Relaxed structures from a DFT study of gaseous SnH(OH)2; name: hydridodihydroxotin

They can include metastable forms and fragments. An ion may have rearranged or come apart. Learned potentials proposed many of the starting structures.

The neutral form of SnH(OH)2 (3 H, 2 O and 1 Sn atoms, doublet), relaxed in ωB97X-D3(BJ):
6
pbc="F F F"
Sn -0.447 0.661 -0.162
H 0.64 2 -0.363
O -0.246 0.136 1.717
H -0.311 -0.816 1.841
O 0.27 -0.955 -1.045
H 0.095 -1.026 -1.987

The cation of SnH(OH)2 (3 H, 2 O and 1 Sn atoms, charge +1, singlet), relaxed in ωB97X-D3(BJ):
6
pbc="F F F"
Sn 0.046 0.555 -0.056
H 0.231 2.143 -0.531
O -0.283 0.122 1.745
H -0.382 -0.815 1.966
O 0.114 -1.026 -1.086
H 0.275 -0.979 -2.038

The anion of SnH(OH)2 (3 H, 2 O and 1 Sn atoms, charge -1, singlet), relaxed in ωB97X-D3(BJ):
6
pbc="F F F"
Sn 1.084 0.422 0.295
H -0.146 1.692 -0.204
O -0.241 -0.458 1.623
H -1.14 -0.329 1.31
O 0.672 -0.744 -1.369
H -0.23 -0.584 -1.655
